Relaxed surfaces of Cu2CdSnSe2S2 (C2)

Miller indices refer to the conventional cell with roughly a = 12.5 Å, b = 5.7 Å, c = 5.7 Å, beta = 117.1°. A slab's termination, or an adsorbate's site, needn't be the most stable one. Unless it was free, the lattice is the bulk crystal's, which may come from another functional.

A (100) slab (3 Cd, 6 Cu, 6 S, 6 Se and 3 Sn atoms), relaxed in r2SCAN+rVV10:
24
Lattice="5.6807 0 0 0 5.6938 0 0 0 31.0647" pbc="T T F"
Cu 0.085 0.043 8.322
Se 4.246 1.691 8.3
S 1.523 4.182 8.448
Cd 2.846 0.113 9.936
Sn 0.065 2.949 9.972
S 1.402 1.562 11.492
Se 4.32 4.336 11.579
Cu 2.835 2.793 12.75
Cu 0.009 0.284 12.752
Se 1.478 4.435 13.94
S 4.24 1.511 13.999
Sn 2.903 0.141 15.532
Cd 5.636 2.988 15.532
Se 1.478 1.541 17.125
S 4.24 4.465 17.065
Cu 2.835 3.183 18.315
Cu 0.009 5.693 18.313
Se 4.32 1.64 19.485
S 1.402 4.414 19.573
Cd 2.846 0.169 21.129
Sn 0.065 3.027 21.093
S 1.523 1.794 22.617
Cu 0.085 0.239 22.743
Se 4.246 4.285 22.764

A (100) slab (3 Cd, 6 Cu, 6 S, 6 Se and 3 Sn atoms), relaxed in r2SCAN+rVV10 with the first 12 atoms held:
24
Lattice="5.6807 0 0 0 5.6938 0 0 0 29.8783" pbc="T T F"
S 1.413 1.57 11.503
Se 4.332 4.34 11.568
Cu 0.017 0.283 12.754
Cu 2.857 2.799 12.75
Se 1.491 4.436 13.937
S 4.254 1.512 14.002
Sn 2.917 0.141 15.532
Cd 5.652 2.988 15.532
Se 1.491 1.54 17.128
S 4.254 4.464 17.063
Cu 2.857 3.177 18.315
Cu 0.017 5.693 18.31
Se 3.337 1.062 7.366
Cu 2.277 2.943 7.903
Cu 5.271 0.449 8.392
S 0.967 4.439 8.68
Cd 2.827 0.117 9.899
Sn 5.458 2.624 9.937
Se 4.332 1.636 19.452
S 1.4 4.394 19.529
Cd 2.832 0.158 21.145
Sn 0.078 3.007 21.137
S 1.453 1.694 22.525
Se 4.389 4.43 22.653
